Relaxed structures from a DFT study of CH3C(CH3)NCCH3 adsorbed on Al-terminated θ-CuAl2(001)

They can include metastable forms and reference structures, such as a clean host or a free molecule. Learned potentials proposed many of the starting structures, and made any amorphous part.

A slab (Al64C5Cu24H9N), relaxed in rev-vdW-DF2 with the first 48 atoms held:
103
Lattice="12.0884 0 0 0 12.0884 0 0 0 25" pbc="T T F"
Al 3.979 0.957 6
Al 10.023 0.957 6
Al 0.957 2.065 6
Al 7.001 2.065 6
Al 5.088 3.979 6
Al 11.132 3.979 6
Al 2.065 5.088 6
Al 8.11 5.088 6
Al 3.979 7.001 6
Al 10.023 7.001 6
Al 0.957 8.11 6
Al 7.001 8.11 6
Al 5.088 10.023 6
Al 11.132 10.023 6
Al 2.065 11.132 6
Al 8.11 11.132 6
Cu 0 0 7.218
Cu 6.044 0 7.218
Cu 3.022 3.022 7.218
Cu 9.066 3.022 7.218
Cu 0 6.044 7.218
Cu 6.044 6.044 7.218
Cu 3.022 9.066 7.218
Cu 9.066 9.066 7.218
Al 2.065 0.957 8.435
Al 8.11 0.957 8.435
Al 5.088 2.065 8.435
Al 11.132 2.065 8.435
Al 0.957 3.979 8.435
Al 7.001 3.979 8.435
Al 3.979 5.088 8.435
Al 10.023 5.088 8.435
Al 2.065 7.001 8.435
Al 8.11 7.001 8.435
Al 5.088 8.11 8.435
Al 11.132 8.11 8.435
Al 0.957 10.023 8.435
Al 7.001 10.023 8.435
Al 3.979 11.132 8.435
Al 10.023 11.132 8.435
Cu 0 0 9.653
Cu 6.044 0 9.653
Cu 3.022 3.022 9.653
Cu 9.066 3.022 9.653
Cu 0 6.044 9.653
Cu 6.044 6.044 9.653
Cu 3.022 9.066 9.653
Cu 9.066 9.066 9.653
Al 10.001 0.946 10.8
Al 3.968 0.954 10.802
Al 0.955 2.07 10.824
Al 5.126 3.954 10.847
Al 11.139 3.951 10.819
Al 2.064 5.1 10.815
Al 8.109 5.091 10.79
Al 3.959 7.007 10.814
Al 10.002 6.987 10.825
Al 0.94 8.123 10.804
Al 6.992 8.128 10.818
Al 5.107 10.022 10.821
Al 11.132 10.022 10.843
Al 8.116 11.144 10.793
Al 2.071 11.151 10.822
Al 7.015 2.063 10.893
Cu 6.051 0.007 12.113
Cu 3.053 3.041 12.145
Cu 9.049 2.994 12.118
Cu 12.061 6.021 12.12
Cu 6.013 6.063 12.128
Cu 3.032 9.086 12.116
Cu 9.079 9.072 12.131
Cu 12.076 12.079 12.131
Al 3.839 5.242 13.028
Al 9.87 11.28 13.037
Al 2.087 0.946 13.118
Al 5.115 2.066 13.078
Al 11.129 2.065 13.114
Al 0.909 3.921 13.1
Al 9.971 5.091 13.1
Al 8.124 6.987 13.107
Al 11.175 8.128 13.102
Al 5.148 8.202 13.092
Al 0.937 9.987 13.105
Al 7.027 10.053 13.14
Al 3.951 11.178 13.103
Al 7.117 4.155 13.18
Al 1.988 7.068 13.155
Al 7.993 1 13.345
C 6.28 2.918 14.574
N 7.322 1.984 14.968
H 4.404 3.764 15.258
C 5.367 3.437 15.689
H 8.798 0.046 15.846
C 7.992 2.045 16.091
H 5.748 4.292 16.269
H 5.129 2.625 16.4
H 7.951 4.169 16.383
C 8.905 0.928 16.49
H 9.96 1.254 16.471
C 7.996 3.248 16.986
H 8.685 0.635 17.531
H 8.923 3.255 17.576
H 7.154 3.273 17.694

A slab (Al64C5Cu24H9N), relaxed in rev-vdW-DF2 with the first 48 atoms held:
103
Lattice="12.0884 0 0 0 12.0884 0 0 0 25" pbc="T T F"
Al 3.979 0.957 6
Al 10.023 0.957 6
Al 0.957 2.065 6
Al 7.001 2.065 6
Al 5.088 3.979 6
Al 11.132 3.979 6
Al 2.065 5.088 6
Al 8.11 5.088 6
Al 3.979 7.001 6
Al 10.023 7.001 6
Al 0.957 8.11 6
Al 7.001 8.11 6
Al 5.088 10.023 6
Al 11.132 10.023 6
Al 2.065 11.132 6
Al 8.11 11.132 6
Cu 0 0 7.218
Cu 6.044 0 7.218
Cu 3.022 3.022 7.218
Cu 9.066 3.022 7.218
Cu 0 6.044 7.218
Cu 6.044 6.044 7.218
Cu 3.022 9.066 7.218
Cu 9.066 9.066 7.218
Al 2.065 0.957 8.435
Al 8.11 0.957 8.435
Al 5.088 2.065 8.435
Al 11.132 2.065 8.435
Al 0.957 3.979 8.435
Al 7.001 3.979 8.435
Al 3.979 5.088 8.435
Al 10.023 5.088 8.435
Al 2.065 7.001 8.435
Al 8.11 7.001 8.435
Al 5.088 8.11 8.435
Al 11.132 8.11 8.435
Al 0.957 10.023 8.435
Al 7.001 10.023 8.435
Al 3.979 11.132 8.435
Al 10.023 11.132 8.435
Cu 0 0 9.653
Cu 6.044 0 9.653
Cu 3.022 3.022 9.653
Cu 9.066 3.022 9.653
Cu 0 6.044 9.653
Cu 6.044 6.044 9.653
Cu 3.022 9.066 9.653
Cu 9.066 9.066 9.653
Al 10.021 0.941 10.804
Al 0.972 2.051 10.82
Al 7.005 2.097 10.808
Al 5.126 3.995 10.814
Al 11.153 3.954 10.759
Al 2.083 5.1 10.816
Al 3.986 6.982 10.828
Al 0.933 8.09 10.795
Al 6.992 8.114 10.785
Al 5.081 10.019 10.813
Al 11.136 9.998 10.779
Al 8.121 11.167 10.784
Al 3.974 0.952 10.851
Al 8.129 5.079 10.929
Al 10.002 6.995 10.859
Al 2.062 11.112 10.879
Cu 6.026 0.037 12.123
Cu 3.061 3.018 12.13
Cu 9.098 3.006 12.101
Cu 12.048 6.034 12.132
Cu 9.054 9.118 12.052
Cu 6.137 6.049 12.183
Cu 2.961 9.05 12.158
Cu 0.017 12.008 12.152
Al 2.11 0.922 13.128
Al 8.13 0.934 13.103
Al 11.223 2.044 13.059
Al 5.29 2.278 13.059
Al 0.992 3.954 13.112
Al 4.023 5.092 13.142
Al 2.111 6.912 13.1
Al 5.096 8.175 13.096
Al 0.604 9.658 13.075
Al 6.978 10.082 13.096
Al 3.95 11.144 13.132
Al 9.989 11.145 13.118
Al 10.332 4.76 13.317
Al 7.861 7.403 13.347
Al 10.734 7.788 13.44
Al 7.231 4.101 13.47
N 9.329 5.487 14.732
C 9.332 6.92 14.723
H 9.496 2.889 15.339
C 8.223 4.68 15.26
H 6.806 6.298 15.737
H 9.46 8.736 15.901
C 8.767 3.436 15.96
C 9.317 7.654 16.068
H 7.953 2.739 16.214
C 7.218 5.375 16.172
H 6.371 4.694 16.352
H 10.155 7.3 16.695
H 8.396 7.541 16.657
H 9.283 3.726 16.895
H 7.659 5.618 17.156

A slab (Al64C5Cu24H9N), relaxed in rev-vdW-DF2 with the first 48 atoms held:
103
Lattice="12.0884 0 0 0 12.0884 0 0 0 25" pbc="T T F"
Al 3.979 0.957 6
Al 10.023 0.957 6
Al 0.957 2.065 6
Al 7.001 2.065 6
Al 5.088 3.979 6
Al 11.132 3.979 6
Al 2.065 5.088 6
Al 8.11 5.088 6
Al 3.979 7.001 6
Al 10.023 7.001 6
Al 0.957 8.11 6
Al 7.001 8.11 6
Al 5.088 10.023 6
Al 11.132 10.023 6
Al 2.065 11.132 6
Al 8.11 11.132 6
Cu 0 0 7.218
Cu 6.044 0 7.218
Cu 3.022 3.022 7.218
Cu 9.066 3.022 7.218
Cu 0 6.044 7.218
Cu 6.044 6.044 7.218
Cu 3.022 9.066 7.218
Cu 9.066 9.066 7.218
Al 2.065 0.957 8.435
Al 8.11 0.957 8.435
Al 5.088 2.065 8.435
Al 11.132 2.065 8.435
Al 0.957 3.979 8.435
Al 7.001 3.979 8.435
Al 3.979 5.088 8.435
Al 10.023 5.088 8.435
Al 2.065 7.001 8.435
Al 8.11 7.001 8.435
Al 5.088 8.11 8.435
Al 11.132 8.11 8.435
Al 0.957 10.023 8.435
Al 7.001 10.023 8.435
Al 3.979 11.132 8.435
Al 10.023 11.132 8.435
Cu 0 0 9.653
Cu 6.044 0 9.653
Cu 3.022 3.022 9.653
Cu 9.066 3.022 9.653
Cu 0 6.044 9.653
Cu 6.044 6.044 9.653
Cu 3.022 9.066 9.653
Cu 9.066 9.066 9.653
Al 3.976 0.958 10.82
Al 10.029 0.97 10.816
Al 0.933 2.095 10.803
Al 6.992 2.082 10.806
Al 5.101 3.961 10.801
Al 2.06 5.107 10.822
Al 8.118 5.114 10.782
Al 3.962 6.993 10.785
Al 10.003 7.013 10.794
Al 0.958 8.113 10.827
Al 11.154 10.001 10.809
Al 2.088 11.142 10.827
Al 8.132 11.161 10.757
Al 11.119 4 10.881
Al 7.004 8.106 10.864
Al 5.135 9.993 10.871
Cu 0.019 0.001 12.112
Cu 3.027 3.048 12.11
Cu 6.054 6.012 12.065
Cu 9.054 9.088 12.114
Cu 6.068 12.075 12.14
Cu 9.086 3.096 12.154
Cu 12.041 6.044 12.156
Cu 3.071 9.081 12.165
Al 8.202 0.979 13.041
Al 2.048 1.01 13.135
Al 5.108 2.101 13.111
Al 11.175 2.085 13.122
Al 0.933 3.95 13.116
Al 6.97 3.963 13.109
Al 3.964 5.128 13.086
Al 9.711 5.414 13.076
Al 2.083 6.972 13.116
Al 5.05 7.987 13.14
Al 11.134 8.135 13.124
Al 0.921 9.977 13.103
Al 10.081 11.158 13.107
Al 3.899 11.261 13.07
Al 7.407 10.394 13.342
Al 7.811 7.322 13.404
C 6.391 8.206 14.69
N 6.645 9.6 14.979
H 6.341 6.226 15.553
H 7.56 11.911 15.7
C 6.205 7.268 15.889
H 5.866 0.337 15.966
C 6.148 10.29 15.979
H 4.279 9.263 16.206
C 6.634 11.679 16.243
H 5.226 7.301 16.393
H 6.982 7.468 16.65
C 5.007 9.811 16.825
H 4.506 10.676 17.279
H 6.824 11.805 17.322
H 5.32 9.141 17.641

A slab (Al64C5Cu24H9N), relaxed in rev-vdW-DF2 with the first 48 atoms held:
103
Lattice="12.0884 0 0 0 12.0884 0 0 0 25" pbc="T T F"
Al 3.979 0.957 6
Al 10.023 0.957 6
Al 0.957 2.065 6
Al 7.001 2.065 6
Al 5.088 3.979 6
Al 11.132 3.979 6
Al 2.065 5.088 6
Al 8.11 5.088 6
Al 3.979 7.001 6
Al 10.023 7.001 6
Al 0.957 8.11 6
Al 7.001 8.11 6
Al 5.088 10.023 6
Al 11.132 10.023 6
Al 2.065 11.132 6
Al 8.11 11.132 6
Cu 0 0 7.218
Cu 6.044 0 7.218
Cu 3.022 3.022 7.218
Cu 9.066 3.022 7.218
Cu 0 6.044 7.218
Cu 6.044 6.044 7.218
Cu 3.022 9.066 7.218
Cu 9.066 9.066 7.218
Al 2.065 0.957 8.435
Al 8.11 0.957 8.435
Al 5.088 2.065 8.435
Al 11.132 2.065 8.435
Al 0.957 3.979 8.435
Al 7.001 3.979 8.435
Al 3.979 5.088 8.435
Al 10.023 5.088 8.435
Al 2.065 7.001 8.435
Al 8.11 7.001 8.435
Al 5.088 8.11 8.435
Al 11.132 8.11 8.435
Al 0.957 10.023 8.435
Al 7.001 10.023 8.435
Al 3.979 11.132 8.435
Al 10.023 11.132 8.435
Cu 0 0 9.653
Cu 6.044 0 9.653
Cu 3.022 3.022 9.653
Cu 9.066 3.022 9.653
Cu 0 6.044 9.653
Cu 6.044 6.044 9.653
Cu 3.022 9.066 9.653
Cu 9.066 9.066 9.653
Al 10.001 0.934 10.809
Al 0.935 2.094 10.757
Al 6.979 2.076 10.826
Al 5.091 3.979 10.82
Al 11.126 3.992 10.816
Al 2.074 5.104 10.806
Al 8.133 5.117 10.803
Al 3.965 6.982 10.8
Al 0.948 8.135 10.782
Al 7.006 8.129 10.822
Al 5.105 10.015 10.784
Al 11.152 10.035 10.794
Al 8.109 11.135 10.826
Al 3.931 0.927 10.871
Al 10.036 7.023 10.881
Al 2.062 11.128 10.864
Cu 0.013 0.022 12.114
Cu 2.999 3.009 12.14
Cu 9.048 3.023 12.112
Cu 6.04 6.07 12.11
Cu 3.012 9.032 12.064
Cu 5.995 0.015 12.164
Cu 12.069 6.118 12.154
Cu 9.114 9.066 12.156
Al 0.866 4.001 13.042
Al 8.145 0.911 13.103
Al 11.075 2.092 13.108
Al 5.17 2.196 13.069
Al 7.02 4.033 13.136
Al 3.959 5.124 13.11
Al 9.98 5.107 13.122
Al 2.095 6.985 13.109
Al 8.133 6.972 13.116
Al 5.103 8.149 13.085
Al 11.444 8.436 13.075
Al 6.983 9.995 13.116
Al 4.02 11.004 13.14
Al 10.021 11.157 13.123
Al 1.662 1.327 13.343
Al 1.257 10.345 13.405
C 2.68 11.224 14.689
N 2.432 0.532 14.976
H 2.72 9.246 15.553
H 1.539 2.851 15.696
C 2.865 10.287 15.888
C 2.942 1.221 15.97
H 3.236 3.355 15.962
H 4.807 0.184 16.176
C 2.465 2.613 16.238
H 3.845 10.312 16.389
H 2.091 10.492 16.652
C 4.089 0.736 16.803
H 4.6 1.598 17.253
H 2.276 2.737 17.317
H 3.781 0.067 17.622
